Relaxed surfaces of Se3CaY3Bi8Sc6K3Ni6 (P3m1)

Miller indices refer to the conventional cell with roughly a = 4.4 Å, c = 47.7 Å. A slab's termination, or an adsorbate's site, needn't be the most stable one. Unless it was free, the lattice is the bulk crystal's, which may come from another functional.

A (0001) slab (8 Bi, 1 Ca, 3 K, 6 Ni, 6 Sc, 3 Se and 3 Y atoms), relaxed in r2SCAN+rVV10 with the first 25 atoms held:
30
Lattice="4.3634 0 0 -2.1817 3.7789 0 0 0 59.0086" pbc="T T F"
Se 2.182 1.26 13.068
Y 0 0 14.573
Bi 0 2.519 16.516
Ni 0 0 17.406
Sc 2.182 1.26 18.315
Bi 0 0 20.095
Ni 2.182 1.26 20.984
Sc 0 2.519 21.884
Bi 2.182 1.26 23.668
Ni 0 2.519 24.561
Sc 0 0 25.46
Bi 0 2.519 27.244
Ni 0 0 28.138
Sc 2.182 1.26 29.038
Bi 0 0 30.82
Ni 2.182 1.26 31.716
Sc 0 2.519 32.614
Bi 2.182 1.26 34.401
Ni 0 2.519 35.246
Sc 0 0 36.256
Bi 0 2.519 37.915
Y 2.182 1.26 39.766
Bi 0 0 41.599
Y 0 2.519 43.461
Se 2.182 1.26 44.969
K 2.182 1.26 7.831
Se 0 0 9.758
Ca 0 2.519 11.189
K 0 0 47.038
K 0 2.519 51.062

A (11-20) slab (40 Bi, 5 Ca, 15 K, 30 Ni, 30 Sc, 15 Se and 15 Y atoms), relaxed in r2SCAN+rVV10 with the first 30 atoms held:
150
Lattice="7.5577 0 0 0 47.7516 0 0 0 24.2869" pbc="T T F"
Se 3.779 0.015 12.143
Ca 6.298 1.404 12.143
Se 1.26 3.321 12.143
Y 3.779 4.827 12.143
Bi 6.298 6.77 12.143
Ni 3.779 7.659 12.143
Sc 1.26 8.568 12.143
Bi 3.779 10.348 12.143
Ni 1.26 11.237 12.143
Sc 6.298 12.138 12.143
Bi 1.26 13.922 12.143
Ni 6.298 14.814 12.143
Sc 3.779 15.714 12.143
Bi 6.298 17.498 12.143
Ni 3.779 18.391 12.143
Sc 1.26 19.291 12.143
Bi 3.779 21.073 12.143
Ni 1.26 21.969 12.143
Sc 6.298 22.868 12.143
Bi 1.26 24.654 12.143
Ni 6.298 25.5 12.143
Sc 3.779 26.509 12.143
Bi 6.298 28.169 12.143
Y 1.26 30.019 12.143
Bi 3.779 31.852 12.143
Y 6.298 33.714 12.143
Se 1.26 35.223 12.143
K 3.779 37.301 12.143
K 6.298 41.482 12.143
K 1.26 45.785 12.143
K 2.278 33.941 5.408
K 1.646 46.278 7.343
Bi 6.292 28.12 7.45
K 6.292 41.996 7.359
Bi 3.862 10.414 7.549
Bi 1.35 13.986 7.547
Bi 6.391 17.555 7.547
Bi 3.871 21.117 7.544
Bi 3.706 31.785 7.513
Se 4.142 0.361 7.623
Bi 6.346 6.816 7.594
Bi 1.362 24.676 7.562
Se 0.803 35.088 7.825
Sc 1.34 8.636 7.874
Sc 6.393 12.209 7.896
Sc 3.879 15.778 7.899
Sc 1.358 19.343 7.898
Sc 6.393 22.898 7.89
Sc 3.889 26.417 7.933
Se 1.401 3.408 7.959
Ni 3.797 7.715 7.951
Ni 1.318 11.29 7.957
Ni 6.362 14.859 7.96
Ni 3.843 18.425 7.96
Ni 1.326 21.986 7.96
Ni 6.373 25.499 7.966
Y 1.182 29.935 7.954
Ca 6.495 1.692 8.11
Y 3.803 4.951 8.053
Y 6.075 33.642 8.237
Y 4.993 29.944 9.84
K 2.516 41.543 9.783
K 5.084 45.94 9.78
Ca 2.654 1.478 9.877
Y 0.027 4.879 9.926
Ni 0.008 7.688 9.944
Sc 5.032 8.579 9.909
Ni 5.06 11.258 9.946
Sc 2.505 12.128 9.909
Ni 2.538 14.829 9.945
Sc 7.539 15.698 9.911
Ni 0.018 18.402 9.946
Sc 5.017 19.268 9.909
Ni 5.057 21.968 9.944
Sc 2.501 22.833 9.912
Sc 7.541 26.476 9.913
Bi 2.5 28.132 9.942
Y 2.407 33.706 9.893
K 7.456 37.302 9.869
Se 0.165 47.724 9.911
Bi 2.497 6.82 10.017
Bi 7.536 10.337 9.982
Bi 5.011 13.903 9.985
Bi 2.489 17.473 9.986
Bi 7.528 21.042 9.987
Bi 5.024 24.602 10.007
Ni 2.541 25.482 9.955
Bi 7.513 31.761 10.017
Se 5.105 3.369 10.064
Se 4.873 35.243 10.065
Se 5.105 3.369 14.223
Se 4.873 35.243 14.222
Bi 2.497 6.82 14.27
Ni 0.008 7.688 14.343
Bi 7.536 10.337 14.305
Ni 5.06 11.258 14.341
Bi 5.011 13.903 14.302
Ni 2.538 14.829 14.342
Bi 2.489 17.473 14.301
Ni 0.018 18.402 14.341
Bi 7.528 21.042 14.3
Ni 5.057 21.968 14.343
Bi 5.024 24.602 14.28
Ni 2.541 25.482 14.332
Bi 2.5 28.132 14.344
Bi 7.513 31.761 14.27
Ca 2.654 1.478 14.41
Y 0.027 4.879 14.361
Sc 5.032 8.579 14.378
Sc 2.505 12.128 14.378
Sc 7.539 15.698 14.376
Sc 5.017 19.268 14.377
Sc 2.501 22.833 14.375
Sc 7.541 26.476 14.374
Y 4.993 29.944 14.447
Y 2.407 33.706 14.394
K 7.456 37.302 14.418
Se 0.165 47.724 14.376
K 2.516 41.543 14.504
K 5.084 45.94 14.507
Y 6.075 33.642 16.05
Ca 6.495 1.692 16.177
Y 3.803 4.951 16.234
Se 1.401 3.408 16.327
Ni 3.797 7.715 16.336
Ni 1.318 11.29 16.33
Ni 6.362 14.859 16.327
Ni 3.843 18.425 16.327
Ni 1.326 21.986 16.327
Ni 6.373 25.499 16.321
Y 1.182 29.935 16.332
Sc 1.34 8.636 16.413
Sc 6.393 12.209 16.39
Sc 3.879 15.778 16.388
Sc 1.358 19.343 16.389
Sc 6.393 22.898 16.397
Sc 3.889 26.417 16.353
Se 0.803 35.088 16.462
Se 4.142 0.361 16.664
Bi 6.346 6.816 16.693
Bi 3.862 10.414 16.738
Bi 1.35 13.986 16.74
Bi 6.391 17.555 16.74
Bi 3.871 21.117 16.743
Bi 1.362 24.676 16.725
Bi 6.292 28.12 16.837
Bi 3.706 31.785 16.774
K 6.292 41.996 16.928
K 1.646 46.278 16.944
K 2.278 33.941 18.879

A (10-11) slab (24 Bi, 3 Ca, 9 K, 18 Ni, 18 Sc, 9 Se and 9 Y atoms), relaxed in r2SCAN+rVV10 with the first 56 atoms held:
90
Lattice="4.3634 0 0 2.1817 47.9008 0 0 0 31.4796" pbc="T T F"
Bi 4.363 17.046 12.092
Se 2.182 2.814 12.229
Sc 4.363 22.399 12.515
Sc 2.182 8.045 12.643
Ni 4.363 25.023 12.723
Ni 2.182 10.705 12.854
Bi 4.363 27.683 12.934
Bi 2.182 13.382 13.065
Se 2.182 47.32 13.224
Y 4.363 33.211 13.371
Sc 2.182 18.734 13.489
Y 4.363 4.215 13.604
Ni 2.182 21.404 13.7
Ni 4.363 7.039 13.827
Bi 2.182 24.08 13.912
Bi 4.363 9.719 14.039
K 4.363 40.955 13.984
Y 2.182 29.429 14.335
Sc 4.363 15.068 14.462
Ca 2.182 0.704 14.589
Ni 4.363 17.737 14.674
Se 2.182 34.616 14.746
Bi 4.363 20.411 14.885
Bi 2.182 6.053 15.013
Sc 4.363 25.831 15.314
Sc 2.182 11.404 15.436
Ni 2.182 14.072 15.647
K 2.182 45.145 15.579
Bi 4.363 31.157 15.736
Bi 2.182 16.747 15.859
Se 4.363 2.516 15.996
K 4.363 36.588 16.165
Sc 2.182 22.101 16.283
Sc 4.363 7.747 16.41
Ni 2.182 24.725 16.49
Ni 4.363 10.407 16.621
Bi 2.182 27.385 16.701
Bi 4.363 13.083 16.833
Se 4.363 47.022 16.991
Y 2.182 32.913 17.138
Sc 4.363 18.436 17.256
Y 2.182 3.917 17.371
Ni 4.363 21.105 17.467
Ni 2.182 6.741 17.594
Bi 4.363 23.782 17.679
Bi 2.182 9.421 17.806
K 2.182 40.657 17.751
Y 4.363 29.131 18.102
Sc 2.182 14.77 18.23
Ca 4.363 0.406 18.356
Ni 2.182 17.439 18.441
Se 4.363 34.318 18.513
Bi 2.182 20.113 18.652
Bi 4.363 5.755 18.78
Sc 4.363 11.106 19.203
Ni 4.363 13.774 19.414
K 2.182 46.65 7.662
Sc 4.363 26.251 8.011
Sc 2.182 22.66 8.765
Ni 2.182 25.238 8.95
Bi 2.182 28.031 8.969
Se 2.182 0.017 9.381
K 2.182 41.855 9.671
Sc 4.363 19.017 9.751
Ni 4.363 21.652 9.895
Bi 4.363 24.294 10.188
Y 4.363 29.623 10.61
Sc 2.182 15.375 10.74
Ca 4.363 1.122 10.925
Ni 2.182 18.018 10.877
Bi 2.182 20.687 11.1
Sc 2.182 26.126 11.495
K 4.363 45.633 11.611
Sc 4.363 11.715 11.723
Bi 2.182 31.603 11.776
Ni 4.363 14.366 11.857
Bi 4.363 16.431 19.564
Bi 2.182 30.704 19.622
Se 2.182 2.117 19.688
K 2.182 36.293 20.041
Sc 2.182 7.409 20.243
Ni 2.182 10.099 20.397
Bi 2.182 12.76 20.546
Y 4.363 32.615 20.7
Y 4.363 3.651 21.026
Ni 4.363 6.407 21.351
Bi 4.363 9.091 21.518
Se 2.182 33.815 22.167
Bi 2.182 5.369 22.517
K 4.363 34.983 24.095

A (0001) slab (8 Bi, 1 Ca, 3 K, 6 Ni, 6 Sc, 3 Se and 3 Y atoms), relaxed in r2SCAN+rVV10 with the first 25 atoms held:
30
Lattice="4.3634 0 0 -2.1817 3.7789 0 0 0 59.1302" pbc="T T F"
Se 0 0 14.065
Ca 0 2.519 15.454
Se 2.182 1.26 17.371
Y 0 0 18.876
Bi 0 2.519 20.819
Ni 0 0 21.709
Sc 2.182 1.26 22.618
Bi 0 0 24.397
Ni 2.182 1.26 25.287
Sc 0 2.519 26.187
Bi 2.182 1.26 27.971
Ni 0 2.519 28.864
Sc 0 0 29.763
Bi 0 2.519 31.547
Ni 0 0 32.44
Sc 2.182 1.26 33.341
Bi 0 0 35.123
Ni 2.182 1.26 36.018
Sc 0 2.519 36.917
Bi 2.182 1.26 38.704
Ni 0 2.519 39.549
Sc 0 0 40.559
Bi 0 2.519 42.218
Y 2.182 1.26 44.069
Bi 0 0 45.902
K 0 2.519 7.986
K 2.182 1.26 12.091
Y 0 2.519 47.75
Se 2.182 1.26 49.283
K 0 0 51.313

A (01-16) slab (24 Bi, 3 Ca, 9 K, 18 Ni, 18 Sc, 9 Se and 9 Y atoms), relaxed in r2SCAN+rVV10 with the first 32 atoms held:
90
Lattice="4.3634 0 0 0 52.861 0 0 0 25.7284" pbc="T T F"
Bi 2.182 28.214 11.121
Sc 2.182 10.441 11.194
Ni 2.182 21.476 11.532
Sc 0 30.43 11.463
Bi 0 12.589 11.568
Sc 2.182 14.746 11.938
Bi 2.182 32.47 11.89
Y 0 34.682 12.234
Bi 0 16.898 12.311
Ni 2.182 25.788 12.273
K 0 52.165 12.299
Se 2.182 1.635 12.586
Bi 2.182 36.878 12.585
Ni 0 10.161 12.721
Sc 2.182 19.057 12.68
Y 0 39.1 12.925
Ni 2.182 30.059 13.034
K 2.182 47.738 13.006
Ca 0 3.429 13.129
Bi 0 21.209 13.053
Se 2.182 5.702 13.444
Sc 2.182 23.369 13.422
Se 2.182 41.003 13.415
Ni 0 14.473 13.462
K 0 43.42 13.662
Bi 0 25.52 13.795
Y 0 7.602 13.936
Bi 2.182 9.897 14.241
Ni 0 18.785 14.204
Sc 2.182 27.681 14.163
Bi 0 29.835 14.535
Sc 0 12.062 14.607
Sc 0 8.968 8.043
Bi 2.182 11.022 8.058
Sc 2.182 28.727 8.249
Bi 0 30.766 8.252
Ni 0 19.732 8.374
K 2.182 51.008 8.38
Sc 0 13.108 8.621
Bi 2.182 15.262 8.776
Y 2.182 32.932 8.896
Bi 0 35.193 8.961
Se 0 0.198 9.131
Ni 0 24.125 9.055
Ni 2.182 8.53 9.31
Sc 0 17.309 9.302
K 0 46.007 9.365
Bi 2.182 19.556 9.568
Ni 0 28.402 9.599
Y 2.182 37.315 9.656
Ca 2.182 1.934 9.784
Sc 0 21.737 10.035
Se 0 39.242 10.005
Se 0 4.209 10.114
Ni 2.182 12.864 10.071
K 2.182 41.624 10.092
Bi 2.182 23.906 10.296
Y 2.182 6.01 10.473
Sc 0 26.076 10.7
Ni 2.182 17.151 10.797
Bi 0 8.282 10.882
Ni 0 23.148 14.94
Sc 2.182 32.105 14.944
Bi 2.182 14.102 15.044
Sc 0 16.334 15.295
Bi 0 34.122 15.416
Y 2.182 36.313 15.573
Ni 0 27.419 15.664
K 2.182 1.038 15.791
Bi 2.182 18.526 15.845
Sc 0 20.773 16.037
Se 0 3.303 16.072
Ni 2.182 11.682 16.14
Bi 0 38.431 16.141
Y 2.182 40.658 16.17
Ca 2.182 5.105 16.304
Ni 0 31.627 16.443
Ni 2.182 16.106 16.579
Bi 2.182 23.023 16.603
K 0 49.226 16.735
Se 0 7.233 16.798
Sc 0 25.114 16.787
Se 0 42.412 16.776
Y 2.182 9.206 17.239
Ni 2.182 20.593 17.304
Bi 2.182 27.186 17.296
K 2.182 44.67 17.409
Bi 0 11.463 17.645
Sc 0 29.338 17.556
Bi 2.182 31.402 17.925

A (11-21) slab (40 Bi, 5 Ca, 15 K, 30 Ni, 30 Sc, 15 Se and 15 Y atoms), relaxed in r2SCAN+rVV10 with the first 56 atoms held:
150
Lattice="7.5577 0 0 3.7789 47.8014 0 0 0 26.3697" pbc="T T F"
Y 5.038 29.789 11.178
Bi 7.558 31.62 11.262
Y 10.077 33.48 11.347
Se 5.038 34.987 11.415
K 7.558 37.063 11.51
K 10.077 41.24 11.701
K 5.038 45.538 11.898
Se 7.558 47.518 11.988
Ca 6.298 1.104 12.051
Se 1.26 3.019 12.139
Y 3.779 4.523 12.208
Bi 6.298 6.464 12.296
Ni 3.779 7.353 12.337
Sc 1.26 8.261 12.378
Bi 3.779 10.038 12.46
Ni 1.26 10.927 12.5
Sc 6.298 11.826 12.541
Bi 1.26 13.609 12.623
Ni 6.298 14.5 12.663
Sc 3.779 15.399 12.705
Bi 6.298 17.181 12.786
Ni 3.779 18.073 12.827
Sc 8.817 18.972 12.868
Bi 3.779 20.752 12.949
Ni 8.817 21.647 12.99
Sc 6.298 22.545 13.031
Bi 8.817 24.33 13.113
Ni 6.298 25.175 13.151
Sc 3.779 26.183 13.197
Bi 6.298 27.841 13.273
Y 8.817 29.689 13.357
Bi 3.779 31.52 13.441
Y 6.298 33.38 13.526
Se 8.817 34.887 13.595
K 3.779 36.963 13.69
K 6.298 41.14 13.881
K 8.817 45.438 14.077
Ca 2.519 1.004 14.231
Se 3.779 47.418 14.167
Se 5.038 2.919 14.318
Y 7.558 4.423 14.387
Bi 2.519 6.364 14.476
Ni 7.558 7.253 14.516
Sc 5.038 8.161 14.558
Bi 7.558 9.939 14.639
Ni 5.038 10.827 14.68
Sc 2.519 11.727 14.721
Bi 5.038 13.509 14.802
Ni 2.519 14.4 14.843
Sc 7.558 15.299 14.884
Bi 2.519 17.081 14.965
Ni 7.558 17.973 15.006
Sc 5.038 18.873 15.047
Bi 7.558 20.653 15.129
Ni 5.038 21.548 15.169
Sc 2.519 22.445 15.21
Bi 6.408 6.772 7.75
Bi 3.87 10.339 7.868
Se 1.684 3.311 7.968
Bi 1.354 13.89 8.035
Y 3.963 4.805 8.225
Ni 3.85 7.645 8.186
Sc 1.368 8.543 8.153
Bi 6.395 17.454 8.198
Ni 1.323 11.18 8.33
Sc 6.401 12.098 8.307
Bi 3.88 21.017 8.359
Ni 6.364 14.742 8.488
Sc 3.883 15.663 8.469
Bi 8.94 24.582 8.546
Sc 8.923 19.228 8.631
Bi 6.328 28.051 8.649
Ni 3.847 18.306 8.651
K 3.558 36.547 8.737
Ni 8.894 21.869 8.817
Sc 6.409 22.791 8.785
Bi 3.749 31.758 8.871
Ni 6.393 25.391 8.989
Sc 3.926 26.332 9
K 6.253 41.057 9.126
Y 8.83 29.872 9.155
Se 8.517 34.988 9.346
K 8.852 45.995 9.423
Y 6.222 33.486 9.47
Y 7.596 4.577 9.831
Se 3.844 47.577 9.881
Ca 2.329 1.353 10.03
Se 5.092 3.112 10.114
Bi 2.491 6.588 10.173
Ni 7.574 7.47 10.154
Sc 5.034 8.365 10.156
Bi 7.534 10.124 10.308
Ni 5.062 11.053 10.308
Sc 2.505 11.921 10.312
Bi 5.012 13.692 10.467
Ni 2.54 14.619 10.469
Sc 7.542 15.489 10.473
Bi 2.492 17.259 10.63
Ni 7.578 18.189 10.632
Sc 5.022 19.058 10.635
Bi 7.534 20.828 10.792
Ni 5.062 21.756 10.794
Sc 2.511 22.628 10.802
Bi 5.037 24.388 10.972
Ni 2.556 25.28 10.972
Sc 7.566 26.276 10.973
Bi 2.532 27.94 11.08
Bi 5.036 24.19 15.246
Ni 2.549 25.075 15.329
Sc 7.548 26.06 15.423
Bi 2.505 27.72 15.473
Bi 7.519 31.34 15.557
Y 5.003 29.514 15.669
Se 4.887 34.811 15.66
Y 9.968 33.274 15.781
K 7.472 36.861 15.987
Se 1.461 2.927 16.342
Y 3.929 4.512 16.34
K 10.037 41.086 16.285
Ca 6.435 0.966 16.355
K 5.028 45.414 16.419
Ni 3.858 7.262 16.529
Se 7.663 47.364 16.488
Sc 1.382 8.164 16.632
Ni 1.347 10.81 16.678
Bi 6.414 6.333 16.847
Sc 6.416 11.719 16.787
Ni 6.39 14.376 16.84
Sc 3.897 15.284 16.948
Bi 3.883 9.921 17.05
Ni 3.872 17.942 17.002
Sc 8.93 18.847 17.112
Bi 1.367 13.477 17.206
Ni 8.91 21.5 17.166
Sc 6.401 22.397 17.284
Ni 6.381 24.994 17.326
Bi 6.406 17.043 17.367
Sc 3.896 25.913 17.398
Y 6.079 33.13 17.43
Bi 3.883 20.605 17.531
Y 8.744 29.427 17.545
Bi 8.932 24.156 17.683
Se 8.367 34.543 17.922
Bi 6.3 27.586 17.969
Bi 3.71 31.252 18.072
Ca 2.262 1.023 18.199
Se 3.77 47.462 18.625
K 6.244 41.335 18.702
K 8.984 45.449 18.757
K 9.843 33.304 20.302

A (11-21) slab (40 Bi, 5 Ca, 15 K, 30 Ni, 30 Sc, 15 Se and 15 Y atoms), relaxed in r2SCAN+rVV10 with the first 54 atoms held:
150
Lattice="7.5577 0 0 3.7789 47.8014 0 0 0 26.2609" pbc="T T F"
Bi 8.817 24.33 11.174
Ni 6.298 25.175 11.213
Sc 3.779 26.183 11.259
Bi 6.298 27.841 11.335
Y 8.817 29.689 11.419
Bi 3.779 31.52 11.503
Y 6.298 33.38 11.588
Se 8.817 34.887 11.657
K 3.779 36.963 11.752
K 6.298 41.14 11.943
K 8.817 45.438 12.139
Se 3.779 47.418 12.229
Ca 2.519 1.004 12.293
Se 5.038 2.919 12.38
Y 7.558 4.423 12.449
Bi 2.519 6.364 12.538
Ni 7.558 7.253 12.578
Sc 5.038 8.161 12.62
Bi 7.558 9.939 12.701
Ni 5.038 10.827 12.742
Sc 2.519 11.727 12.783
Bi 5.038 13.509 12.864
Ni 2.519 14.4 12.905
Sc 7.558 15.299 12.946
Bi 2.519 17.081 13.027
Ni 7.558 17.973 13.068
Sc 5.038 18.873 13.109
Bi 7.558 20.653 13.19
Ni 5.038 21.548 13.231
Sc 2.519 22.445 13.272
Bi 5.038 24.23 13.354
Ni 2.519 25.075 13.393
Sc 7.558 26.083 13.439
Bi 2.519 27.741 13.514
Y 5.038 29.59 13.599
Bi 7.558 31.421 13.682
Y 10.077 33.281 13.767
Se 5.038 34.788 13.836
K 7.558 36.863 13.931
K 10.077 41.04 14.122
K 5.038 45.339 14.318
Se 7.558 47.319 14.409
Ca 6.298 0.905 14.472
Se 1.26 2.82 14.56
Y 3.779 4.324 14.628
Bi 6.298 6.265 14.717
Ni 3.779 7.154 14.758
Sc 1.26 8.061 14.799
Bi 3.779 9.839 14.88
Ni 1.26 10.727 14.921
Sc 6.298 11.627 14.962
Bi 1.26 13.409 15.044
Ni 6.298 14.301 15.084
Sc 3.779 15.199 15.125
K 9.139 46.319 7.266
Se 0.374 0.157 7.716
Bi 2.562 6.618 7.993
Bi 7.641 10.213 8.115
Se 5.175 3.184 8.203
Ca 2.702 1.496 8.289
Bi 5.131 13.785 8.276
Y 7.573 4.741 8.362
Ni 7.569 7.496 8.392
Sc 5.12 8.42 8.358
Bi 2.617 17.356 8.44
Sc 2.616 11.994 8.546
Ni 5.097 11.072 8.563
Bi 7.661 20.923 8.6
Ni 2.585 14.641 8.729
Sc 7.663 15.565 8.711
Bi 5.157 24.498 8.784
Ni 7.628 18.211 8.894
Sc 5.147 19.134 8.874
Bi 2.547 27.969 8.893
Sc 2.635 22.704 9.024
K 7.351 36.4 8.979
Ni 5.118 21.78 9.056
Bi 7.524 31.667 9.101
Ni 2.624 25.322 9.222
Sc 7.691 26.261 9.233
Y 5.053 29.776 9.396
K 10.023 41.301 9.37
Se 4.727 34.895 9.574
Y 10.001 33.382 9.71
K 5.066 45.686 9.773
Ca 6.434 1.173 10.029
Se 7.716 47.468 9.977
Y 3.799 4.582 10.231
Se 1.315 3.063 10.307
Bi 6.273 6.508 10.421
Ni 3.784 7.379 10.38
Sc 1.251 8.274 10.388
Bi 3.756 10.026 10.541
Ni 1.281 10.949 10.547
Sc 6.284 11.821 10.548
Bi 1.233 13.591 10.707
Ni 6.318 14.52 10.709
Sc 3.763 15.391 10.714
Bi 6.272 17.161 10.87
Ni 3.8 18.094 10.873
Sc 8.802 18.967 10.878
Bi 3.757 20.736 11.03
Ni 8.845 21.677 11.033
Sc 6.293 22.537 11.043
Bi 6.277 16.958 15.182
Ni 3.804 17.89 15.257
Sc 8.802 18.753 15.339
Bi 3.753 20.53 15.344
Ni 8.838 21.451 15.428
Sc 6.283 22.317 15.499
Bi 8.805 24.086 15.487
Ni 6.324 24.97 15.576
Sc 3.763 25.957 15.664
Bi 6.27 27.621 15.726
Bi 3.732 31.221 15.786
Y 8.758 29.429 15.948
Y 6.185 33.133 16.022
Se 8.65 34.713 15.977
K 3.681 36.747 16.142
Ca 2.592 1.031 16.377
Se 5.133 2.767 16.542
Y 7.549 4.325 16.595
K 6.345 40.863 16.573
Se 4.037 47.39 16.636
Ni 7.593 7.122 16.771
K 9.086 45.576 16.805
Sc 5.123 8.025 16.878
Ni 5.12 10.701 16.916
Sc 2.624 11.605 17.028
Bi 2.565 6.187 17.066
Ni 2.608 14.27 17.08
Sc 7.665 15.174 17.189
Ni 7.629 17.819 17.247
Bi 7.648 9.792 17.274
Sc 5.143 18.736 17.349
Bi 5.14 13.367 17.442
Ni 5.111 21.38 17.41
Sc 2.621 22.29 17.522
Bi 2.623 16.93 17.612
Ni 2.599 24.892 17.565
Sc 7.679 25.817 17.642
Y 9.902 32.98 17.71
Bi 7.654 20.491 17.786
Y 4.993 29.367 17.822
Bi 5.147 24.051 17.929
Se 4.615 34.45 18.089
Bi 2.532 27.486 18.198
Bi 7.457 31.234 18.322
K 7.232 35.919 18.882
K 10.072 40.207 19.003
